Relaxed crystal structures

BiNiTe (P213), relaxed in r2SCAN+rVV10:
{"group": "P2_13", "cell": {"a": 6.433}, "sites": [["Bi", "4a", 0.3638, 0.3638, 0.3638], ["Ni", "4a", 0.0082, 0.0082, 0.0082], ["Te", "4a", 0.6313, 0.6313, 0.6313]]}

BiNiTe (Pmn21), relaxed in PBEsol:
{"group": "Pmn2_1", "cell": {"a": 3.946, "b": 5.387, "c": 6.379}, "sites": [["Bi", "2a", 0, 0.0195, 0], ["Ni", "2a", 0, 0.272, 0.3573], ["Te", "2a", 0, 0.4724, 0.7167]]}
